Relaxed structures from a DFT study of these cases:
- Mo(C6H6)2 adsorbed on a full inhibitor layer of acetic acid (bound by AcOH → C2H3O2* + ½ H2; 5.6 per nm²) on bare TiN(100)
- the reaction [C2H3O2]* + Mo(C6H6)2 → [C2H3O2]Mo(C6H6)* + C6H6 at a full inhibitor layer of acetic acid (bound by AcOH → C2H3O2* + ½ H2; 5.6 per nm²) on bare TiN(100)
- the reaction Mo(C6H6)2 → C12H11Mo* + H* (by C-H scission, on the surface's metal atoms) at a full inhibitor layer of acetic acid (bound by AcOH → C2H3O2* + ½ H2; 5.6 per nm²) on bare TiN(100)
- Mo(C6H6)2 adsorbed on a full inhibitor layer of acetic acid (bound by AcOH → C2H3O2* + ½ H2; 5.6 per nm²), less one molecule per cell, on bare TiN(100)
- the reaction [C2H3O2]* + Mo(C6H6)2 → [C2H3O2]Mo(C6H6)* + C6H6 at a full inhibitor layer of acetic acid (bound by AcOH → C2H3O2* + ½ H2; 5.6 per nm²), less one molecule per cell, on bare TiN(100)

They can include metastable forms and reference structures, such as a clean host or a free molecule. Learned potentials proposed many of the starting structures, and made any amorphous part.

A slab (C32H42MoN80O20Ti80), relaxed in r2SCAN+rVV10 with the first 80 atoms held:
255
Lattice="13.3585 0 0 0 13.3585 0 0 0 30" pbc="T T F"
N 0 0 6
N 6.679 0 6
Ti 4.676 0.668 6
Ti 11.355 0.668 6
N 2.672 1.336 6
N 9.351 1.336 6
Ti 0.668 2.004 6
Ti 7.347 2.004 6
N 5.343 2.672 6
N 12.023 2.672 6
Ti 3.34 3.34 6
Ti 10.019 3.34 6
N 1.336 4.008 6
N 8.015 4.008 6
Ti 6.011 4.676 6
Ti 12.691 4.676 6
N 4.008 5.343 6
N 10.687 5.343 6
Ti 2.004 6.011 6
Ti 8.683 6.011 6
N 0 6.679 6
N 6.679 6.679 6
Ti 4.676 7.347 6
Ti 11.355 7.347 6
N 2.672 8.015 6
N 9.351 8.015 6
Ti 0.668 8.683 6
Ti 7.347 8.683 6
N 5.343 9.351 6
N 12.023 9.351 6
Ti 3.34 10.019 6
Ti 10.019 10.019 6
N 1.336 10.687 6
N 8.015 10.687 6
Ti 6.011 11.355 6
Ti 12.691 11.355 6
N 4.008 12.023 6
N 10.687 12.023 6
Ti 2.004 12.691 6
Ti 8.683 12.691 6
Ti 0 0 8.112
Ti 6.679 0 8.112
N 4.676 0.668 8.112
N 11.355 0.668 8.112
Ti 2.672 1.336 8.112
Ti 9.351 1.336 8.112
N 0.668 2.004 8.112
N 7.347 2.004 8.112
Ti 5.343 2.672 8.112
Ti 12.023 2.672 8.112
N 3.34 3.34 8.112
N 10.019 3.34 8.112
Ti 1.336 4.008 8.112
Ti 8.015 4.008 8.112
N 6.011 4.676 8.112
N 12.691 4.676 8.112
Ti 4.008 5.343 8.112
Ti 10.687 5.343 8.112
N 2.004 6.011 8.112
N 8.683 6.011 8.112
Ti 0 6.679 8.112
Ti 6.679 6.679 8.112
N 4.676 7.347 8.112
N 11.355 7.347 8.112
Ti 2.672 8.015 8.112
Ti 9.351 8.015 8.112
N 0.668 8.683 8.112
N 7.347 8.683 8.112
Ti 5.343 9.351 8.112
Ti 12.023 9.351 8.112
N 3.34 10.019 8.112
N 10.019 10.019 8.112
Ti 1.336 10.687 8.112
Ti 8.015 10.687 8.112
N 6.011 11.355 8.112
N 12.691 11.355 8.112
Ti 4.008 12.023 8.112
Ti 10.687 12.023 8.112
N 2.004 12.691 8.112
N 8.683 12.691 8.112
Ti 4.677 0.673 10.222
Ti 11.355 0.664 10.231
Ti 0.658 2.009 10.228
Ti 7.358 1.993 10.22
N 5.347 2.672 10.248
Ti 3.337 3.345 10.223
Ti 10.025 3.341 10.23
Ti 6.012 4.675 10.207
N 4.005 5.348 10.248
Ti 1.996 6.011 10.228
Ti 8.684 6.006 10.225
N 6.675 6.679 10.25
Ti 11.365 7.342 10.23
Ti 4.666 7.357 10.219
Ti 0.667 8.687 10.229
Ti 7.345 8.678 10.222
Ti 3.341 10.027 10.23
Ti 10.013 10.008 10.222
Ti 6.012 11.355 10.216
Ti 12.69 11.355 10.219
Ti 2.01 12.701 10.221
Ti 8.683 12.684 10.232
N 0.001 0.001 10.256
N 2.67 1.344 10.255
N 9.356 1.331 10.257
N 12.02 2.672 10.268
N 1.332 4.008 10.263
N 8.017 4.003 10.25
Ti 12.69 4.676 10.253
N 10.69 5.343 10.265
N 0.002 6.679 10.269
N 2.667 8.02 10.253
N 9.352 8.007 10.255
N 5.342 9.354 10.254
N 12.021 9.35 10.255
N 1.339 10.693 10.255
N 8.014 10.683 10.253
N 4.009 12.027 10.253
N 10.684 12.017 10.255
N 6.681 13.356 10.255
N 6.01 4.675 12.236
N 6.011 11.355 12.247
N 12.691 11.355 12.249
N 11.366 0.631 12.297
N 4.669 0.704 12.282
N 0.645 1.992 12.299
N 7.363 1.974 12.288
Ti 5.358 2.68 12.347
N 3.372 3.358 12.288
N 10.005 3.358 12.295
Ti 4.007 5.345 12.347
N 2.018 5.992 12.289
N 8.649 5.993 12.289
N 4.66 7.377 12.284
N 11.379 7.359 12.303
N 7.352 8.647 12.283
N 0.658 8.72 12.297
N 9.99 9.993 12.287
N 2.033 12.717 12.286
Ti 9.353 1.318 12.368
Ti 2.678 1.357 12.364
Ti 12.007 2.67 12.392
Ti 1.327 4 12.382
Ti 8.013 4.003 12.35
N 12.69 4.676 12.4
Ti 10.694 5.353 12.383
Ti 0.018 6.685 12.398
Ti 6.661 6.67 12.352
Ti 2.673 8.037 12.362
Ti 9.344 7.996 12.363
Ti 5.342 9.359 12.365
Ti 12.022 9.357 12.365
N 3.344 10.033 12.357
Ti 1.341 10.703 12.364
Ti 8.01 10.671 12.362
Ti 4.013 12.038 12.362
Ti 10.681 12.004 12.365
N 8.679 12.677 12.36
Ti 0.001 13.351 12.365
Ti 6.683 13.351 12.366
O 9.678 1.432 14.379
O 2.609 1.703 14.389
O 11.691 2.434 14.406
O 5.692 2.81 14.387
O 1.601 3.713 14.397
O 7.704 3.816 14.369
O 4.296 5.533 14.366
O 10.405 5.638 14.406
O 6.306 6.54 14.393
O 0.366 6.906 14.41
O 9.4 7.65 14.388
O 2.38 7.901 14.363
O 5.694 9.486 14.387
O 11.82 9.653 14.38
O 7.723 10.455 14.379
O 1.226 11.049 14.382
O 10.807 11.659 14.388
O 4.299 12.259 14.379
O 0.21 13.054 14.387
O 6.327 13.228 14.385
C 2.261 2.787 14.946
C 6.742 3.235 14.948
C 5.243 6.135 14.948
C 9.72 6.556 14.942
C 10.731 1.822 14.961
C 1.361 7.454 14.966
C 6.742 9.906 14.956
C 11.232 10.614 14.956
C 0.815 12.098 14.954
C 5.278 12.814 14.955
H 8.113 6.059 16.15
H 3.818 3.142 16.285
H 11.874 4.782 16.314
C 9.166 6.308 16.313
C 10.871 1.515 16.42
C 2.736 3.005 16.353
C 6.893 3.005 16.425
C 5.061 6.43 16.409
C 6.844 9.711 16.442
C 10.993 10.475 16.432
C 1.106 12.244 16.42
C 5.167 13.023 16.439
H 11.756 0.885 16.54
H 7.533 2.125 16.542
H 4.635 7.435 16.468
C 1.341 7.591 16.457
H 10.123 9.823 16.55
H 1.996 12.875 16.498
H 4.652 0.617 16.588
H 7.282 8.721 16.603
H 9.992 0.991 16.789
H 2.281 3.889 16.791
H 9.664 5.48 16.813
H 0.395 8.04 16.76
H 2.178 8.197 16.795
H 5.938 2.808 16.905
H 7.395 3.853 16.889
H 4.36 5.731 16.862
H 6.012 6.434 16.938
H 1.382 6.6 16.912
H 9.208 7.212 16.921
H 5.859 9.728 16.904
H 11.844 9.993 16.913
H 7.501 10.458 16.883
H 1.319 11.278 16.873
H 10.775 11.44 16.886
H 4.568 12.236 16.892
H 0.287 12.749 16.93
H 6.152 13.086 16.898
H 2.542 2.124 16.966
H 11.04 2.433 16.987
H 13.314 3.016 17.317
C 12.347 4.95 17.277
H 11.521 6.938 17.536
C 13.175 3.953 17.843
C 12.152 6.17 17.967
H 9.101 3.181 18.23
C 0.472 4.183 19.079
C 9.587 3.463 19.156
H 8.692 5.441 19.223
C 12.809 6.409 19.199
H 10.659 1.583 19.355
Mo 11.601 4.498 19.415
H 1.109 3.417 19.507
C 9.355 4.742 19.719
H 12.662 7.348 19.72
C 10.47 2.556 19.794
C 0.296 5.417 19.753
H 0.792 5.593 20.701
C 10.012 5.119 20.916
C 11.122 2.93 20.994
H 9.851 6.104 21.336
H 11.815 2.246 21.47
C 10.896 4.212 21.553
H 11.412 4.506 22.46

A slab (C32H42MoN80O20Ti80), relaxed in r2SCAN+rVV10 with the first 80 atoms held:
255
Lattice="13.3585 0 0 0 13.3585 0 0 0 30" pbc="T T F"
N 0 0 6
N 6.679 0 6
Ti 4.676 0.668 6
Ti 11.355 0.668 6
N 2.672 1.336 6
N 9.351 1.336 6
Ti 0.668 2.004 6
Ti 7.347 2.004 6
N 5.343 2.672 6
N 12.023 2.672 6
Ti 3.34 3.34 6
Ti 10.019 3.34 6
N 1.336 4.008 6
N 8.015 4.008 6
Ti 6.011 4.676 6
Ti 12.691 4.676 6
N 4.008 5.343 6
N 10.687 5.343 6
Ti 2.004 6.011 6
Ti 8.683 6.011 6
N 0 6.679 6
N 6.679 6.679 6
Ti 4.676 7.347 6
Ti 11.355 7.347 6
N 2.672 8.015 6
N 9.351 8.015 6
Ti 0.668 8.683 6
Ti 7.347 8.683 6
N 5.343 9.351 6
N 12.023 9.351 6
Ti 3.34 10.019 6
Ti 10.019 10.019 6
N 1.336 10.687 6
N 8.015 10.687 6
Ti 6.011 11.355 6
Ti 12.691 11.355 6
N 4.008 12.023 6
N 10.687 12.023 6
Ti 2.004 12.691 6
Ti 8.683 12.691 6
Ti 0 0 8.112
Ti 6.679 0 8.112
N 4.676 0.668 8.112
N 11.355 0.668 8.112
Ti 2.672 1.336 8.112
Ti 9.351 1.336 8.112
N 0.668 2.004 8.112
N 7.347 2.004 8.112
Ti 5.343 2.672 8.112
Ti 12.023 2.672 8.112
N 3.34 3.34 8.112
N 10.019 3.34 8.112
Ti 1.336 4.008 8.112
Ti 8.015 4.008 8.112
N 6.011 4.676 8.112
N 12.691 4.676 8.112
Ti 4.008 5.343 8.112
Ti 10.687 5.343 8.112
N 2.004 6.011 8.112
N 8.683 6.011 8.112
Ti 0 6.679 8.112
Ti 6.679 6.679 8.112
N 4.676 7.347 8.112
N 11.355 7.347 8.112
Ti 2.672 8.015 8.112
Ti 9.351 8.015 8.112
N 0.668 8.683 8.112
N 7.347 8.683 8.112
Ti 5.343 9.351 8.112
Ti 12.023 9.351 8.112
N 3.34 10.019 8.112
N 10.019 10.019 8.112
Ti 1.336 10.687 8.112
Ti 8.015 10.687 8.112
N 6.011 11.355 8.112
N 12.691 11.355 8.112
Ti 4.008 12.023 8.112
Ti 10.687 12.023 8.112
N 2.004 12.691 8.112
N 8.683 12.691 8.112
Ti 4.677 0.672 10.222
Ti 11.355 0.664 10.23
Ti 0.658 2.009 10.229
Ti 7.358 1.994 10.22
N 5.347 2.672 10.247
Ti 3.337 3.345 10.223
Ti 10.026 3.341 10.23
N 8.017 4.003 10.25
Ti 6.012 4.676 10.206
N 4.005 5.348 10.249
Ti 1.996 6.011 10.228
Ti 8.685 6.006 10.225
N 6.675 6.679 10.249
Ti 11.365 7.342 10.23
Ti 4.666 7.357 10.219
Ti 0.667 8.687 10.229
Ti 7.345 8.678 10.223
Ti 3.341 10.027 10.231
Ti 10.013 10.008 10.222
Ti 6.012 11.355 10.216
Ti 12.69 11.355 10.219
Ti 2.01 12.701 10.221
Ti 8.683 12.683 10.232
N 0.002 0.001 10.255
N 2.67 1.344 10.255
N 9.356 1.331 10.256
N 12.02 2.672 10.268
N 1.332 4.008 10.264
Ti 12.69 4.676 10.254
N 10.69 5.343 10.265
N 0.002 6.679 10.269
N 2.667 8.02 10.254
N 9.352 8.007 10.255
N 5.342 9.353 10.254
N 12.021 9.35 10.255
N 1.339 10.693 10.255
N 8.014 10.683 10.254
N 4.009 12.027 10.254
N 10.684 12.017 10.255
N 6.681 13.356 10.254
N 6.01 4.675 12.236
N 6.011 11.355 12.247
N 12.691 11.355 12.249
N 11.366 0.631 12.297
N 4.67 0.704 12.282
N 0.645 1.992 12.3
N 7.363 1.974 12.287
Ti 5.358 2.68 12.346
N 3.372 3.358 12.287
N 10.005 3.358 12.295
Ti 4.009 5.346 12.348
N 2.018 5.993 12.291
N 8.649 5.992 12.289
N 4.66 7.376 12.285
N 11.378 7.359 12.303
N 7.352 8.647 12.283
N 0.658 8.72 12.297
N 9.99 9.993 12.288
N 2.033 12.717 12.287
Ti 9.352 1.319 12.367
Ti 2.678 1.356 12.364
Ti 12.007 2.669 12.393
Ti 1.329 3.999 12.382
Ti 8.012 4.003 12.351
N 12.69 4.676 12.4
Ti 10.693 5.352 12.383
Ti 0.017 6.685 12.398
Ti 6.662 6.67 12.351
Ti 2.673 8.036 12.363
Ti 9.344 7.996 12.364
Ti 5.341 9.359 12.364
Ti 12.021 9.357 12.364
N 3.344 10.033 12.358
Ti 1.341 10.704 12.365
Ti 8.009 10.671 12.363
Ti 4.013 12.039 12.362
Ti 10.681 12.004 12.365
N 8.679 12.677 12.358
Ti 0.002 13.352 12.363
Ti 6.683 13.351 12.364
O 9.675 1.429 14.376
O 2.611 1.701 14.387
O 11.69 2.427 14.408
O 5.693 2.808 14.386
O 1.604 3.712 14.398
O 7.704 3.815 14.369
O 4.301 5.533 14.367
O 10.409 5.637 14.405
O 6.31 6.541 14.392
O 0.361 6.909 14.41
O 9.402 7.648 14.39
O 2.377 7.903 14.365
O 5.692 9.485 14.386
O 11.818 9.652 14.382
O 7.721 10.454 14.38
O 1.221 11.049 14.382
O 10.808 11.66 14.388
O 4.302 12.26 14.381
O 0.21 13.057 14.388
O 6.33 13.229 14.385
C 2.265 2.786 14.945
C 6.745 3.228 14.947
C 5.249 6.135 14.948
C 9.729 6.556 14.944
C 10.731 1.81 14.959
C 1.354 7.463 14.966
C 6.739 9.906 14.956
C 11.23 10.614 14.956
C 0.81 12.098 14.955
C 5.282 12.814 14.956
H 8.136 6.057 16.173
H 3.828 3.123 16.283
H 11.899 4.723 16.315
C 9.189 6.312 16.323
C 10.874 1.481 16.413
C 2.744 3 16.351
C 6.903 2.988 16.421
C 5.066 6.426 16.41
C 6.842 9.716 16.443
C 10.978 10.477 16.43
C 1.1 12.231 16.422
C 5.172 13.016 16.44
H 11.756 0.845 16.519
H 7.592 2.145 16.528
H 4.552 7.39 16.467
C 1.323 7.614 16.456
H 10.038 9.927 16.536
H 2.103 12.66 16.5
H 4.58 0.564 16.596
H 7.365 8.769 16.607
H 9.994 0.955 16.776
H 2.299 3.889 16.788
H 9.697 5.489 16.82
H 0.368 8.046 16.75
H 2.147 8.239 16.792
H 5.959 2.733 16.896
H 7.357 3.856 16.898
H 4.433 5.675 16.878
H 6.021 6.516 16.924
H 1.384 6.627 16.92
H 9.235 7.22 16.926
H 5.856 9.649 16.897
H 11.769 9.899 16.905
H 7.431 10.515 16.89
H 1.11 11.254 16.903
H 10.862 11.453 16.898
H 4.643 12.182 16.899
H 0.395 12.905 16.905
H 6.153 13.156 16.889
H 2.539 2.122 16.965
H 11.049 2.389 16.994
H 13.323 2.939 17.31
C 12.374 4.882 17.278
H 11.563 6.874 17.548
C 13.193 3.874 17.84
C 12.189 6.1 17.975
H 9.101 3.149 18.226
C 0.489 4.091 19.079
C 9.594 3.417 19.152
H 8.723 5.405 19.238
C 12.847 6.326 19.209
H 10.639 1.521 19.336
Mo 11.622 4.425 19.415
H 1.119 3.317 19.503
C 9.379 4.694 19.727
H 12.708 7.264 19.735
C 10.467 2.494 19.781
C 0.325 5.324 19.759
H 0.822 5.49 20.708
C 10.044 5.053 20.925
C 11.128 2.85 20.981
H 9.894 6.035 21.356
H 11.806 2.15 21.455
C 10.92 4.13 21.552
H 11.437 4.408 22.462

A slab (C32H42MoN80O20Ti80), relaxed in r2SCAN+rVV10 with the first 80 atoms held:
255
Lattice="13.3585 0 0 0 13.3585 0 0 0 30" pbc="T T F"
N 0 0 6
N 6.679 0 6
Ti 4.676 0.668 6
Ti 11.355 0.668 6
N 2.672 1.336 6
N 9.351 1.336 6
Ti 0.668 2.004 6
Ti 7.347 2.004 6
N 5.343 2.672 6
N 12.023 2.672 6
Ti 3.34 3.34 6
Ti 10.019 3.34 6
N 1.336 4.008 6
N 8.015 4.008 6
Ti 6.011 4.676 6
Ti 12.691 4.676 6
N 4.008 5.343 6
N 10.687 5.343 6
Ti 2.004 6.011 6
Ti 8.683 6.011 6
N 0 6.679 6
N 6.679 6.679 6
Ti 4.676 7.347 6
Ti 11.355 7.347 6
N 2.672 8.015 6
N 9.351 8.015 6
Ti 0.668 8.683 6
Ti 7.347 8.683 6
N 5.343 9.351 6
N 12.023 9.351 6
Ti 3.34 10.019 6
Ti 10.019 10.019 6
N 1.336 10.687 6
N 8.015 10.687 6
Ti 6.011 11.355 6
Ti 12.691 11.355 6
N 4.008 12.023 6
N 10.687 12.023 6
Ti 2.004 12.691 6
Ti 8.683 12.691 6
Ti 0 0 8.112
Ti 6.679 0 8.112
N 4.676 0.668 8.112
N 11.355 0.668 8.112
Ti 2.672 1.336 8.112
Ti 9.351 1.336 8.112
N 0.668 2.004 8.112
N 7.347 2.004 8.112
Ti 5.343 2.672 8.112
Ti 12.023 2.672 8.112
N 3.34 3.34 8.112
N 10.019 3.34 8.112
Ti 1.336 4.008 8.112
Ti 8.015 4.008 8.112
N 6.011 4.676 8.112
N 12.691 4.676 8.112
Ti 4.008 5.343 8.112
Ti 10.687 5.343 8.112
N 2.004 6.011 8.112
N 8.683 6.011 8.112
Ti 0 6.679 8.112
Ti 6.679 6.679 8.112
N 4.676 7.347 8.112
N 11.355 7.347 8.112
Ti 2.672 8.015 8.112
Ti 9.351 8.015 8.112
N 0.668 8.683 8.112
N 7.347 8.683 8.112
Ti 5.343 9.351 8.112
Ti 12.023 9.351 8.112
N 3.34 10.019 8.112
N 10.019 10.019 8.112
Ti 1.336 10.687 8.112
Ti 8.015 10.687 8.112
N 6.011 11.355 8.112
N 12.691 11.355 8.112
Ti 4.008 12.023 8.112
Ti 10.687 12.023 8.112
N 2.004 12.691 8.112
N 8.683 12.691 8.112
Ti 4.683 0.665 10.245
Ti 11.347 0.657 10.226
Ti 0.661 2.003 10.213
Ti 7.359 1.986 10.234
N 12.02 2.67 10.244
Ti 3.343 3.339 10.219
Ti 10.02 3.334 10.221
N 1.335 4.009 10.243
N 8.017 4 10.245
Ti 6.014 4.672 10.205
Ti 12.689 4.68 10.224
N 4.005 5.347 10.235
N 10.686 5.342 10.249
Ti 1.998 6.017 10.213
Ti 8.68 6.009 10.222
Ti 11.359 7.346 10.217
Ti 4.665 7.359 10.222
Ti 0.672 8.691 10.223
Ti 7.343 8.679 10.234
N 12.02 9.351 10.245
Ti 3.345 10.031 10.241
Ti 10.009 10.012 10.224
Ti 6.01 11.362 10.23
Ti 12.69 11.356 10.219
Ti 2.02 12.697 10.226
N 0.003 13.357 10.249
N 6.683 -0.001 10.278
N 2.674 1.342 10.258
N 9.356 1.328 10.272
N 5.35 2.667 10.257
N 0.001 6.683 10.252
N 6.672 6.678 10.256
N 2.668 8.025 10.259
N 9.348 8.007 10.257
N 5.342 9.354 10.264
N 1.34 10.694 10.259
N 8.012 10.684 10.263
N 4.011 12.027 10.272
N 10.681 12.015 10.263
Ti 8.678 12.687 10.258
N 6.011 4.676 12.231
N 12.691 11.354 12.25
N 11.372 0.633 12.295
N 4.664 0.708 12.325
N 0.641 1.999 12.265
N 7.371 1.979 12.304
Ti 12.027 2.68 12.343
N 3.363 3.357 12.294
N 10.015 3.359 12.29
Ti 1.326 4.02 12.342
Ti 8.034 4.002 12.338
N 12.691 4.682 12.342
Ti 3.986 5.335 12.318
N 2.007 5.997 12.279
N 8.652 5.992 12.293
N 4.652 7.373 12.286
N 11.376 7.355 12.28
N 7.353 8.633 12.291
N 0.656 8.718 12.287
Ti 12.026 9.348 12.342
N 9.993 9.989 12.283
N 6.017 11.354 12.257
N 2.03 12.715 12.283
Ti 13.35 13.357 12.348
Ti 6.687 0.001 12.426
Ti 9.381 1.321 12.401
Ti 2.67 1.376 12.363
Ti 5.371 2.693 12.358
Ti 10.695 5.344 12.355
Ti 0.008 6.68 12.365
Ti 6.643 6.652 12.359
Ti 2.659 8.029 12.373
Ti 9.341 7.978 12.367
Ti 5.338 9.356 12.378
N 3.34 10.03 12.381
Ti 1.34 10.711 12.371
Ti 8.013 10.679 12.375
Ti 4.011 12.025 12.449
Ti 10.685 11.99 12.377
N 8.686 12.678 12.415
O 11.81 2.53 14.341
O 4.168 5.497 14.32
O 11.865 9.59 14.348
O 9.801 1.531 14.444
O 2.365 1.72 14.378
O 5.732 2.983 14.398
O 1.423 3.756 14.354
O 7.785 3.892 14.356
O 10.546 5.627 14.363
O 6.188 6.467 14.426
O 0.295 6.889 14.374
O 9.53 7.632 14.406
O 2.308 7.89 14.402
O 5.742 9.402 14.405
O 7.771 10.357 14.387
O 1.171 11.073 14.408
O 10.85 11.594 14.423
O 4.275 12.17 14.388
O 0.157 13.08 14.359
O 6.286 13.313 14.458
C 1.823 2.715 14.941
C 5.09 6.1 14.935
C 6.892 9.603 14.901
C 10.831 2.043 14.974
C 6.737 3.512 14.951
C 10.068 6.629 14.963
C 1.271 7.432 14.965
C 11.319 10.552 14.963
C 0.677 12.095 14.96
C 5.076 13.024 14.984
H 4.581 1.691 15.579
H 9.242 12.689 15.765
C 4.459 0.666 15.92
H 7.088 7.783 15.883
H 3.416 0.41 16.066
C 7.249 8.83 16.134
H 8.323 1.553 16.379
C 1.626 2.651 16.43
C 6.704 3.768 16.432
C 4.78 6.401 16.374
H 4.042 7.204 16.363
H 8.293 8.974 16.383
H 3.537 11.533 16.424
C 10.929 2.104 16.472
C 10.191 6.633 16.46
C 1.197 7.516 16.463
H 4.256 9.228 16.458
C 11.233 10.396 16.454
C 0.706 12.182 16.46
H 6.826 4.839 16.589
Mo 6.455 12.737 16.599
H 0.995 1.79 16.659
H 11.073 7.225 16.716
H 10.478 9.634 16.658
C 8.631 12.789 16.655
H 1.492 12.885 16.741
H 11.909 2.472 16.761
H 1.152 3.561 16.789
H 4.308 5.533 16.833
H 10.337 5.62 16.829
H 0.159 7.582 16.782
H 1.776 8.36 16.833
H 12.181 10.016 16.834
H 13.12 12.587 16.824
H 4.95 0.651 16.95
H 10.734 1.124 16.908
H 2.586 2.503 16.928
H 10.164 2.784 16.853
H 7.558 3.289 16.907
H 5.777 3.422 16.883
H 1.619 6.596 16.877
H 5.648 6.716 16.944
H 9.324 7.097 16.926
H 0.927 11.22 16.915
C 8.083 0.703 16.998
H 6.605 9.105 16.969
H 8.551 10.672 17.016
H 10.95 11.319 16.951
C 8.202 11.629 17.347
C 4.122 9.738 17.405
C 3.738 11.074 17.385
C 7.15 0.792 18.082
H 6.689 1.74 18.323
C 7.23 11.711 18.397
H 4.627 8.051 18.643
C 4.33 9.093 18.621
C 3.552 11.763 18.581
H 3.238 12.802 18.567
C 6.744 12.978 18.796
H 6.845 10.812 18.862
H 5.964 13.048 19.542
C 4.154 9.786 19.814
C 3.761 11.121 19.795
H 3.617 11.656 20.727
H 4.315 9.284 20.761
